Relaxed structures from a DFT study of interstitial H in amorphous Ga-Zn oxide (Ga:Zn = 1:1)

They can include metastable forms and reference structures, such as a clean host or a free molecule. Learned potentials proposed many of the starting structures, and made any amorphous part.

A periodic cell (Ga36HO90Zn36, charge +1), relaxed in HSE06:
163
Lattice="12.7133 0 0 0 12.7133 0 0 0 12.7133" pbc="T T T"
O 2.955 1.538 0.102
Zn 3.666 8.94 0.051
Zn 2.659 12.199 0.094
Ga 6.899 9.328 0.258
Ga 4.48 6.018 0.401
O 9.691 3.545 0.453
O 5.213 9.881 0.619
O 8.02 10.738 0.588
O 12.499 9.109 0.684
Zn 5.015 1.803 0.814
Ga 1.447 2.367 0.761
O 2.977 5.012 0.819
O 0.384 6.462 0.763
O 5.806 12.643 0.999
O 7.043 2.5 1.076
Zn 12.352 12.31 1.056
Ga 7.707 12.483 1.146
O 7.506 7.938 1.286
O 10.73 11.361 1.43
O 0.152 1.327 1.479
Ga 6.389 4.133 1.502
O 2.944 8.23 1.724
Zn 9.33 8.212 1.695
Zn 1.118 7.918 1.794
Zn 9.57 4.832 1.855
Ga 4.998 11.179 1.905
O 3.182 11.525 1.9
O 5.106 6.363 2.15
O 10.342 6.585 2.075
O 4.814 3.318 2.199
Ga 11.731 9.838 2.284
O 1.804 3.098 2.415
O 0.241 11.146 2.625
Ga 3.138 4.292 2.709
O 7.573 4.896 2.686
Zn 6.942 6.802 2.708
O 8.198 12.698 2.869
O 10.035 9.459 3.047
Ga 3.791 7.329 3.055
Ga 1.923 11.154 3.178
Zn 9.857 11.786 3.23
Zn 0.667 1.74 3.318
O 12.579 8.306 3.295
O 6 10.777 3.349
O 9.891 3.869 3.523
Ga 11.461 6.812 3.504
O 2.742 5.904 3.569
O 12.467 5.308 3.783
Ga 5.142 2.489 3.894
O 4.878 0.715 4.005
Zn 6.655 12.484 4.072
O 1.703 0.103 4.192
Ga 8.201 3.746 4.205
O 4.534 8.39 4.322
O 2.052 9.744 4.323
Ga 11.464 3.942 4.443
O 7.58 7.651 4.421
Zn 6.321 9.215 4.37
O 6.832 2.595 4.538
O 3.746 3.501 4.477
O 12.21 2.324 4.656
Zn 9.478 8.627 4.729
Zn 1.36 5.625 4.865
O 10.675 12.233 4.888
H 1.038 12.58 4.852
O 10.749 7.234 5.15
Zn 3.44 0.322 5.242
Zn 0.454 8.882 5.157
Ga 3.542 9.589 5.335
Zn 10.834 1.266 5.595
O 8.162 4.908 5.674
O 9.181 2.423 5.815
Ga 7.46 6.583 5.944
O 3.865 11.283 5.877
Ga 3.027 3.331 6.15
O 0.908 7.111 6.127
O 7.02 12.411 6.059
Zn 7.469 1.595 6.246
O 1.473 4.228 6.178
O 9.469 9.81 6.206
O 11.183 4.516 6.266
O 6.253 9.595 6.307
Zn 11.093 10.995 6.295
O 2.798 1.563 6.604
O 0.038 10.065 6.594
Ga 9.465 3.994 6.726
Zn 11.633 6.434 6.652
O 5.693 6.592 6.699
Zn 8.054 10.951 6.789
O 3.498 8.545 6.911
Zn 5.48 11.416 6.854
Zn 0.023 3.392 7.162
O 4.442 3.783 7.294
Ga 5.346 8.364 7.307
O 11.535 1.885 7.386
O 8.37 7.028 7.433
Ga 2.167 7.368 7.445
Ga 4.913 5.421 7.923
Zn 9.128 8.698 7.863
O 6.934 2.24 8.003
O 10.823 11.867 8.12
Zn 0.98 10.35 8.221
Zn 5.092 2.272 8.306
O 3.148 6.024 8.336
Zn 2.237 1.087 8.353
O 9.045 4.142 8.482
O 11.661 6.291 8.616
O 8.149 10.244 8.598
O 5.194 11.027 8.718
Ga 10.903 0.889 8.75
O 1.254 8.28 8.766
O 2.075 11.833 8.83
O 1.05 3.672 8.899
Zn 7.859 5.79 8.85
O 10.695 8.925 8.995
O 5.739 8.484 9.053
O 4.08 0.992 9.219
Ga 8.218 2.646 9.239
Ga 12.179 7.912 9.296
O 5.998 5.481 9.439
O 9.161 1.065 9.483
Ga 2.442 4.696 9.528
Ga 10.865 10.671 9.495
Ga 3.797 11.825 9.522
Ga 6.651 10.104 9.627
Ga 10.672 5.382 9.966
O 12.658 10.615 10.038
O 12.01 1.051 10.185
O 3.811 3.669 10.232
O 9.078 6.304 10.187
O 1.755 1.536 10.305
Ga 0.176 2.713 10.257
O 11.236 3.633 10.27
Zn 5.71 7.267 10.506
Zn 0.716 12.458 10.462
Zn 2.024 7.691 10.642
O 6.98 11.691 10.669
Ga 8.614 12.495 10.747
Ga 3.505 1.899 10.912
O 7.663 3.198 10.877
O 1.845 5.816 10.865
O 9.958 11.283 10.943
Zn 5.762 3.857 10.971
O 12.625 8.121 11.057
Zn 8.84 7.793 11.241
O 7.121 8.752 11.197
O 3.873 11.931 11.333
O 2.3 9.332 11.517
O 5.261 1.879 11.575
Zn 5.652 12.632 11.629
O 11.219 5.833 11.71
O 4.345 7.278 11.83
Ga 0.558 9.874 11.756
O 0.62 3.541 12.227
Zn 11.264 3.958 12.238
O 0.837 11.689 12.314
O 8.497 0.686 12.396
Ga 8.321 2.548 12.486
Ga 11.709 7.396 12.542
O 10.067 8.462 12.536
O 5.877 4.915 12.637
Ga 1.399 5.27 12.567
Zn 9.855 10.466 12.684

A periodic cell (Ga36HO90Zn36, charge +1), relaxed in r2SCAN:
163
Lattice="12.7133 0 0 0 12.7133 0 0 0 12.7133" pbc="T T T"
Zn 3.667 9.027 0.043
O 2.901 1.527 0.123
Zn 2.654 12.169 0.135
Ga 6.915 9.358 0.262
O 9.674 3.57 0.439
Ga 4.426 6.081 0.388
O 5.23 9.889 0.646
O 8.046 10.761 0.593
O 12.516 9.114 0.71
Ga 1.39 2.367 0.79
O 2.961 5.016 0.822
O 0.361 6.462 0.812
Zn 5.013 1.808 0.851
O 5.81 12.66 1.022
O 7.035 2.563 1.089
Zn 12.372 12.329 1.105
Ga 7.714 12.503 1.151
O 7.522 7.959 1.282
O 10.742 11.358 1.435
Ga 6.34 4.202 1.467
O 0.097 1.361 1.575
O 2.983 8.115 1.642
Zn 9.338 8.263 1.698
Zn 9.553 4.893 1.801
Zn 1.145 7.951 1.793
Ga 4.99 11.194 1.939
O 3.168 11.45 1.904
O 10.362 6.621 2.038
O 5.114 6.338 2.146
O 4.8 3.329 2.194
Ga 11.763 9.859 2.308
O 1.765 3.143 2.434
O 7.563 4.959 2.639
Ga 3.139 4.3 2.708
Zn 6.924 6.862 2.708
O 0.248 11.175 2.662
O 8.241 0.017 2.869
Ga 3.803 7.323 3.062
O 10.046 9.479 3.081
Zn 9.827 11.692 3.233
O 12.603 8.306 3.31
O 6.069 10.779 3.335
Ga 1.912 11.298 3.308
Zn 0.997 1.595 3.379
H 11.424 1.971 3.415
O 9.856 3.9 3.487
Ga 11.488 6.814 3.475
O 2.753 5.902 3.604
O 12.48 5.29 3.769
Ga 5.152 2.472 3.883
O 4.958 0.693 4.009
Ga 8.14 3.836 4.125
Zn 6.711 12.482 4.074
O 1.87 0.178 4.199
O 11.921 2.208 4.219
O 4.562 8.398 4.308
O 2.059 9.744 4.316
Ga 11.4 4.012 4.444
O 7.598 7.659 4.422
Zn 6.348 9.237 4.379
O 6.845 2.637 4.532
O 3.743 3.476 4.469
Zn 9.486 8.601 4.746
Zn 1.368 5.586 4.882
O 10.585 12.18 4.922
O 10.726 7.161 5.124
Zn 3.46 0.29 5.236
Zn 0.495 8.879 5.159
Ga 3.551 9.592 5.326
O 8.168 4.921 5.647
Zn 10.757 1.161 5.695
O 9.208 2.381 5.875
O 3.932 11.262 5.887
O 1.375 4.018 6.027
Ga 7.468 6.601 5.955
Ga 3.033 3.297 6.144
O 0.916 7.058 6.141
O 7.069 12.403 6.066
Zn 7.458 1.604 6.218
O 9.501 9.76 6.24
O 11.189 4.472 6.265
O 6.311 9.586 6.318
Zn 11.136 10.945 6.282
O 3.056 1.546 6.718
Ga 9.428 3.992 6.719
Zn 11.618 6.46 6.658
O 5.702 6.599 6.696
O 0 9.932 6.668
Zn 8.116 10.958 6.793
O 3.508 8.545 6.91
Zn 5.533 11.417 6.869
O 11.62 1.834 7.337
Zn 0.001 3.438 7.269
O 4.413 3.816 7.299
Ga 5.358 8.378 7.307
O 8.417 6.993 7.439
Ga 2.168 7.385 7.461
Ga 4.914 5.436 7.93
Zn 9.121 8.677 7.9
O 6.875 2.247 7.962
O 10.822 11.863 8.096
Zn 5.004 2.191 8.187
Zn 0.99 10.341 8.243
Zn 2.269 1.046 8.373
O 3.144 6.037 8.351
O 9.018 4.147 8.477
O 11.667 6.295 8.603
O 8.188 10.261 8.62
Ga 10.906 0.889 8.734
O 5.201 10.997 8.726
O 1.27 8.286 8.799
O 1.038 3.723 8.915
Zn 7.835 5.793 8.866
O 2.087 11.81 8.856
O 5.803 8.462 9.045
O 10.66 8.899 9.079
Ga 8.159 2.642 9.208
O 4.106 0.966 9.3
Ga 12.19 7.918 9.319
O 9.149 1.081 9.447
O 5.987 5.484 9.456
Ga 10.842 10.674 9.489
Ga 2.446 4.725 9.56
Ga 6.674 10.108 9.641
Ga 3.814 11.795 9.564
Ga 10.661 5.394 9.96
O 12.642 10.627 10.039
O 11.994 1.063 10.182
O 11.224 3.638 10.242
O 9.065 6.314 10.192
O 1.744 1.543 10.288
Ga 0.177 2.723 10.274
O 3.781 3.682 10.279
Zn 5.715 7.272 10.516
Zn 0.703 12.466 10.474
Zn 2.068 7.704 10.692
O 6.975 11.714 10.676
Ga 8.608 12.526 10.742
Ga 3.49 1.906 10.945
O 7.626 3.209 10.854
O 1.812 5.835 10.888
O 9.965 11.325 10.943
Zn 5.724 3.867 10.956
O 12.635 8.125 11.085
Zn 8.871 7.845 11.199
O 7.135 8.782 11.197
O 3.885 11.887 11.383
O 2.294 9.379 11.515
O 5.243 1.894 11.627
Zn 5.647 12.651 11.647
O 11.227 5.84 11.704
O 4.3 7.326 11.786
Ga 0.539 9.891 11.765
O 0.586 3.539 12.226
Zn 11.248 3.962 12.223
O 0.816 11.712 12.327
O 8.486 0.72 12.392
Ga 8.287 2.58 12.474
O 10.072 8.489 12.531
O 5.832 4.973 12.595
Ga 1.37 5.278 12.591
Ga 11.702 7.401 12.568
Zn 9.881 10.491 12.673

A periodic cell (Ga36HO90Zn36, charge +1), relaxed in HSE06:
163
Lattice="12.7133 0 0 0 12.7133 0 0 0 12.7133" pbc="T T T"
O 2.891 1.532 0.114
Zn 3.672 8.991 0.058
Zn 2.658 12.175 0.133
Ga 6.915 9.349 0.26
O 9.674 3.564 0.433
Ga 4.437 6.064 0.4
O 5.234 9.885 0.633
O 8.043 10.753 0.584
O 12.514 9.119 0.697
Zn 5.015 1.798 0.85
Ga 1.39 2.371 0.79
O 2.964 5.018 0.831
O 0.369 6.472 0.797
O 5.813 12.65 1.017
O 7.039 2.553 1.083
Zn 12.374 12.328 1.101
Ga 7.713 12.491 1.145
O 7.525 7.957 1.284
O 10.746 11.356 1.433
Ga 6.345 4.181 1.474
O 0.097 1.364 1.566
O 2.979 8.118 1.669
Zn 9.346 8.244 1.695
Zn 9.549 4.87 1.813
Zn 1.14 7.955 1.789
Ga 4.989 11.182 1.926
O 3.173 11.449 1.9
O 10.347 6.601 2.067
O 4.808 3.32 2.2
O 5.114 6.337 2.153
Ga 11.762 9.858 2.298
O 1.778 3.132 2.432
O 7.558 4.945 2.644
O 0.258 11.163 2.643
Ga 3.145 4.291 2.71
Zn 6.928 6.851 2.704
O 8.231 12.711 2.86
Ga 3.801 7.31 3.069
O 10.056 9.468 3.07
Zn 9.836 11.707 3.231
O 12.599 8.307 3.304
O 6.052 10.764 3.328
Ga 1.913 11.295 3.298
Zn 0.983 1.592 3.373
H 11.418 1.993 3.411
O 9.845 3.886 3.503
Ga 11.484 6.822 3.481
O 2.762 5.886 3.61
O 12.467 5.296 3.784
Ga 5.157 2.473 3.89
O 4.959 0.702 4.013
Ga 8.132 3.842 4.138
Zn 6.696 12.464 4.067
O 1.869 0.175 4.182
O 11.917 2.225 4.211
O 4.546 8.388 4.316
O 2.061 9.752 4.315
O 7.588 7.654 4.427
Zn 6.327 9.228 4.387
O 6.843 2.646 4.543
O 3.754 3.477 4.472
Ga 11.388 4.02 4.45
Zn 9.488 8.602 4.741
Zn 1.368 5.58 4.88
O 10.61 12.189 4.913
O 10.736 7.173 5.13
Zn 3.45 0.29 5.226
Zn 0.502 8.882 5.155
Ga 3.545 9.591 5.325
Zn 10.767 1.17 5.689
O 8.167 4.927 5.653
O 9.208 2.376 5.885
O 3.927 11.26 5.876
O 1.387 4.016 6.032
Ga 7.46 6.603 5.961
Ga 3.044 3.304 6.143
O 0.926 7.057 6.143
O 7.064 12.395 6.056
Zn 7.46 1.592 6.22
O 9.495 9.77 6.227
O 11.179 4.469 6.268
O 6.296 9.583 6.323
Zn 11.131 10.953 6.287
O 3.073 1.556 6.716
Ga 9.421 3.985 6.719
Zn 11.633 6.453 6.653
O 5.7 6.606 6.711
O 0.009 9.95 6.654
Zn 8.104 10.951 6.793
O 3.504 8.546 6.908
Zn 5.522 11.415 6.863
O 11.628 1.832 7.34
Zn 0.008 3.438 7.27
O 4.41 3.832 7.304
Ga 5.349 8.382 7.317
O 8.396 7.007 7.444
Ga 2.172 7.386 7.461
Ga 4.913 5.444 7.941
Zn 9.127 8.688 7.889
O 6.866 2.209 7.969
O 10.826 11.873 8.105
Zn 4.995 2.194 8.173
Zn 0.992 10.355 8.232
Zn 2.273 1.045 8.367
O 3.142 6.04 8.356
O 8.99 4.123 8.466
O 11.67 6.313 8.607
O 8.17 10.254 8.613
Ga 10.906 0.896 8.736
O 5.203 11.027 8.727
O 1.271 8.29 8.79
O 1.04 3.735 8.922
Zn 7.853 5.783 8.87
O 2.091 11.82 8.85
O 10.68 8.923 9.044
O 5.756 8.492 9.059
Ga 8.145 2.625 9.206
O 4.098 0.978 9.302
Ga 12.193 7.938 9.304
O 9.152 1.078 9.451
O 5.992 5.5 9.455
Ga 10.856 10.684 9.49
Ga 2.449 4.729 9.567
Ga 6.664 10.118 9.634
Ga 3.812 11.81 9.561
Ga 10.689 5.416 9.974
O 12.65 10.634 10.039
O 11.995 1.079 10.177
O 11.238 3.659 10.243
O 9.086 6.311 10.19
O 1.741 1.556 10.283
Ga 0.18 2.733 10.272
O 3.78 3.685 10.281
Zn 5.712 7.282 10.519
Zn 0.7 12.48 10.476
Zn 2.049 7.71 10.677
O 6.979 11.711 10.675
Ga 8.611 12.519 10.741
Ga 3.485 1.911 10.943
O 7.621 3.186 10.854
O 1.826 5.837 10.897
O 9.964 11.319 10.938
Zn 5.725 3.861 10.971
O 12.632 8.138 11.069
Zn 8.859 7.82 11.228
O 7.135 8.767 11.199
O 3.881 11.894 11.373
O 2.295 9.364 11.534
O 5.232 1.891 11.629
Zn 5.644 12.648 11.641
O 11.233 5.849 11.715
O 4.315 7.309 11.809
Ga 0.553 9.899 11.763
O 0.592 3.547 12.235
Zn 11.249 3.967 12.221
O 0.82 11.716 12.32
O 8.486 0.711 12.391
Ga 8.291 2.57 12.472
O 10.08 8.48 12.535
O 5.837 4.959 12.613
Ga 1.379 5.281 12.595
Ga 11.718 7.414 12.553
Zn 9.878 10.489 12.673

A periodic cell (Ga36HO90Zn36, charge -1), relaxed in r2SCAN:
163
Lattice="12.7133 0 0 0 12.7133 0 0 0 12.7133" pbc="T T T"
Ga 1.4 5.343 0.013
Zn 3.673 9.008 0.037
Zn 2.606 12.227 0.128
O 3.003 1.514 0.249
Ga 6.927 9.294 0.242
O 9.678 3.563 0.392
Ga 4.518 6.062 0.382
O 8.048 10.721 0.544
O 5.25 9.904 0.558
O 12.523 9.144 0.72
Zn 4.977 1.777 0.754
Ga 1.473 2.376 0.873
O 3.032 5.063 0.865
O 0.396 6.547 0.922
O 5.797 12.617 0.919
O 7.052 2.484 0.983
Zn 12.357 12.335 1.119
Ga 7.686 12.474 1.068
Ga 6.436 4.134 1.42
O 7.511 7.956 1.359
O 10.737 11.324 1.404
O 0.156 1.339 1.564
O 3.005 8.215 1.687
Zn 9.345 8.183 1.711
Zn 9.587 4.82 1.824
Zn 1.177 8.039 1.869
Ga 4.978 11.181 1.89
O 3.146 11.382 1.854
O 4.848 3.326 2.058
O 5.153 6.364 2.146
O 10.367 6.568 2.089
Ga 11.741 9.842 2.32
O 1.885 3.083 2.547
O 7.608 4.877 2.641
Ga 3.207 4.317 2.702
O 0.205 11.171 2.692
O 8.235 0.004 2.77
Zn 6.969 6.773 2.751
Ga 3.829 7.326 3.039
O 10.013 9.45 3.073
Zn 9.751 11.598 3.151
O 12.562 8.293 3.319
O 6.08 10.719 3.265
Ga 1.894 11.278 3.283
Zn 0.806 1.595 3.448
O 9.944 3.906 3.505
Ga 11.514 6.737 3.514
O 4.996 0.647 3.644
O 2.757 5.933 3.565
Ga 5.231 2.43 3.692
O 12.535 5.249 3.829
Zn 6.729 12.445 3.967
O 1.886 0.172 4.128
Ga 8.245 3.724 4.183
O 4.556 8.369 4.332
O 2.005 9.705 4.293
O 6.88 2.535 4.421
O 4.057 3.648 4.381
Zn 6.333 9.208 4.373
Ga 11.507 3.885 4.488
O 7.579 7.62 4.47
O 12.138 2.21 4.607
Zn 9.491 8.52 4.738
Zn 1.43 5.585 4.888
O 10.398 12.074 4.88
Zn 3.574 0.296 4.954
O 10.796 7.17 5.166
Zn 0.437 8.829 5.168
Zn 10.64 1.173 5.265
Ga 3.504 9.567 5.288
O 9.12 2.434 5.674
O 8.131 4.892 5.663
O 3.925 11.262 5.718
O 7.054 12.365 5.941
Ga 7.441 6.559 6.01
Zn 7.424 1.57 6.134
Ga 3.433 3.356 6.053
O 1.826 4.191 6.133
O 0.915 7.042 6.164
O 9.433 9.674 6.237
Zn 11.045 10.896 6.235
O 11.174 4.458 6.269
O 6.259 9.604 6.318
O 3.699 1.539 6.453
O 12.639 9.918 6.639
Ga 9.472 3.95 6.69
Zn 11.667 6.316 6.686
Zn 8.054 10.905 6.717
O 5.676 6.644 6.77
Zn 5.474 11.481 6.758
O 3.454 8.572 6.908
H 12.125 1.532 7.184
O 11.141 1.629 7.208
Zn 0.894 2.992 7.274
Ga 5.3 8.413 7.321
O 4.612 3.856 7.39
O 8.364 6.961 7.517
Ga 2.16 7.36 7.483
Zn 2.053 0.965 7.76
O 6.83 1.977 7.928
Zn 9.074 8.663 7.922
Zn 4.952 1.998 8.039
Ga 4.93 5.486 8.045
O 10.69 11.662 8.08
Zn 0.926 10.316 8.206
O 8.926 3.982 8.416
O 3.166 6.097 8.464
O 8.079 10.254 8.572
O 5.151 11.255 8.64
Ga 10.693 0.666 8.698
O 11.684 6.243 8.668
O 1.987 11.853 8.684
O 1.234 8.283 8.796
Zn 7.912 5.666 8.919
O 0.984 3.894 9.041
O 5.574 8.614 9.105
O 3.694 1.128 9.175
Ga 8.055 2.517 9.16
O 10.591 8.8 9.159
O 9.019 0.94 9.45
Ga 12.174 7.868 9.35
Ga 3.675 11.962 9.445
O 6.035 5.55 9.535
Ga 6.531 10.2 9.526
Ga 10.85 10.569 9.526
Ga 2.421 4.805 9.692
O 11.977 0.979 9.908
O 12.646 10.62 10.023
Ga 0.112 2.647 10.131
Ga 10.782 5.329 10.073
O 9.138 6.156 10.26
O 11.216 3.553 10.386
O 3.735 3.768 10.417
Zn 0.729 12.51 10.419
Zn 5.79 7.315 10.54
Zn 2.069 7.749 10.692
O 6.89 11.611 10.722
O 1.527 1.63 10.8
O 7.594 3.145 10.802
Ga 8.535 12.394 10.752
Ga 3.359 1.96 10.916
O 9.933 11.243 10.939
Zn 5.699 3.826 10.962
O 1.81 5.92 11.013
O 12.623 8.152 11.105
Zn 8.92 7.737 11.195
O 7.191 8.639 11.21
O 3.747 11.941 11.267
O 5.173 1.839 11.479
O 2.297 9.408 11.52
Zn 5.527 12.6 11.597
O 11.331 5.809 11.791
O 4.349 7.329 11.813
Ga 0.543 9.916 11.773
O 8.504 0.669 12.336
O 0.779 11.724 12.307
Ga 8.335 2.542 12.399
Zn 11.384 3.914 12.378
O 0.612 3.674 12.541
O 5.923 4.966 12.579
Ga 11.754 7.405 12.614
O 10.085 8.421 12.554
Zn 9.886 10.411 12.676

A periodic cell (Ga36HO90Zn36, charge -1), relaxed in HSE06:
163
Lattice="12.7133 0 0 0 12.7133 0 0 0 12.7133" pbc="T T T"
Ga 1.407 5.34 0.021
Zn 3.681 8.975 0.04
Zn 2.612 12.227 0.118
O 2.991 1.513 0.247
Ga 6.93 9.253 0.282
O 9.68 3.548 0.386
Ga 4.524 6.049 0.384
O 8.034 10.708 0.503
O 5.254 9.885 0.556
O 12.536 9.147 0.708
Zn 4.966 1.764 0.762
Ga 1.468 2.372 0.884
O 3.038 5.06 0.871
O 0.406 6.553 0.916
O 5.793 12.599 0.913
O 7.054 2.476 0.978
Ga 7.681 12.448 1.05
Zn 12.356 12.329 1.114
Ga 6.438 4.117 1.425
O 10.74 11.305 1.39
O 7.517 8.01 1.492
O 0.149 1.335 1.562
O 3.01 8.211 1.7
Zn 9.368 8.16 1.746
Zn 9.588 4.782 1.842
Zn 1.181 8.04 1.868
Ga 4.972 11.157 1.877
O 3.147 11.383 1.85
O 4.854 3.318 2.062
O 5.158 6.357 2.144
O 10.351 6.533 2.133
Ga 11.748 9.836 2.307
O 1.896 3.071 2.552
Ga 3.208 4.31 2.7
O 7.604 4.854 2.65
O 0.211 11.159 2.677
O 8.23 12.689 2.746
Zn 6.97 6.74 2.788
Ga 3.835 7.313 3.037
O 10.039 9.45 3.084
Zn 9.763 11.599 3.143
O 12.563 8.287 3.311
O 6.056 10.713 3.265
Ga 1.894 11.271 3.276
Zn 0.791 1.589 3.446
O 9.936 3.88 3.523
Ga 11.519 6.737 3.524
O 4.991 0.668 3.649
O 2.764 5.925 3.558
Ga 5.234 2.443 3.701
O 12.528 5.248 3.85
Zn 6.715 12.446 3.935
O 1.873 0.163 4.116
Ga 8.241 3.726 4.204
O 4.551 8.352 4.336
O 2.011 9.698 4.279
O 6.875 2.546 4.434
O 4.063 3.659 4.38
Zn 6.324 9.195 4.369
Ga 11.5 3.886 4.498
O 7.578 7.614 4.502
O 12.135 2.219 4.61
Zn 9.498 8.514 4.744
Zn 3.556 0.311 4.939
Zn 1.437 5.595 4.882
O 10.408 12.083 4.869
O 10.815 7.179 5.175
Zn 0.446 8.831 5.163
Zn 10.637 1.181 5.261
Ga 3.504 9.557 5.277
O 9.109 2.434 5.682
O 8.133 4.9 5.675
O 3.904 11.261 5.675
O 7.054 12.371 5.907
Ga 7.442 6.563 6.037
Zn 7.413 1.571 6.14
Ga 3.442 3.374 6.05
O 1.847 4.217 6.135
O 0.932 7.05 6.166
O 9.435 9.685 6.225
Zn 11.049 10.906 6.235
O 11.163 4.457 6.276
O 6.24 9.617 6.316
O 3.684 1.558 6.443
O 12.661 9.95 6.615
Ga 9.465 3.942 6.696
Zn 11.678 6.31 6.686
Zn 8.063 10.922 6.676
Zn 5.459 11.498 6.684
O 5.679 6.664 6.797
O 3.461 8.579 6.908
H 12.105 1.544 7.189
O 11.128 1.63 7.209
Zn 0.878 3.039 7.261
Ga 5.301 8.429 7.336
O 4.624 3.876 7.38
O 8.353 6.98 7.539
Ga 2.17 7.367 7.484
Zn 2.023 0.982 7.746
O 6.814 1.945 7.939
Zn 9.066 8.691 7.921
Zn 4.934 2.014 8.029
Ga 4.932 5.495 8.058
O 10.701 11.671 8.085
Zn 0.924 10.332 8.196
O 8.894 3.958 8.405
O 3.169 6.106 8.47
O 8.065 10.298 8.536
O 5.117 11.335 8.573
Ga 10.688 0.67 8.697
O 11.705 6.252 8.671
O 1.974 11.877 8.674
O 1.241 8.29 8.79
Zn 7.928 5.662 8.932
O 0.998 3.91 9.044
O 5.588 8.685 9.118
O 10.628 8.827 9.092
O 3.678 1.162 9.178
Ga 8.039 2.497 9.16
Ga 12.181 7.884 9.334
Ga 6.483 10.317 9.41
Ga 3.653 12.007 9.427
O 9.018 0.932 9.454
O 6.039 5.576 9.533
Ga 10.865 10.576 9.522
Ga 2.426 4.817 9.704
O 11.98 0.986 9.892
O 12.654 10.623 10.025
Ga 0.125 2.645 10.102
Ga 10.829 5.332 10.076
O 9.175 6.113 10.26
O 11.247 3.56 10.384
O 3.738 3.778 10.421
Zn 0.721 12.52 10.425
Zn 5.79 7.346 10.547
Zn 2.061 7.751 10.683
O 6.874 11.618 10.687
Ga 8.532 12.375 10.745
O 1.523 1.646 10.805
O 7.587 3.12 10.803
Ga 3.352 1.976 10.919
O 9.924 11.223 10.928
Zn 5.702 3.824 10.98
O 1.81 5.921 11.024
O 12.617 8.164 11.089
O 3.743 11.941 11.242
Zn 8.91 7.599 11.318
O 7.214 8.476 11.334
O 5.157 1.839 11.49
O 2.299 9.396 11.534
Zn 5.516 12.598 11.597
O 11.346 5.811 11.798
O 4.332 7.302 11.811
Ga 0.557 9.922 11.771
O 8.491 0.654 12.324
O 0.783 11.727 12.3
Ga 8.335 2.527 12.398
Zn 11.389 3.908 12.371
O 0.615 3.681 12.575
O 5.931 4.958 12.595
Ga 11.782 7.41 12.602
O 10.102 8.388 12.595
Zn 9.876 10.386 12.668
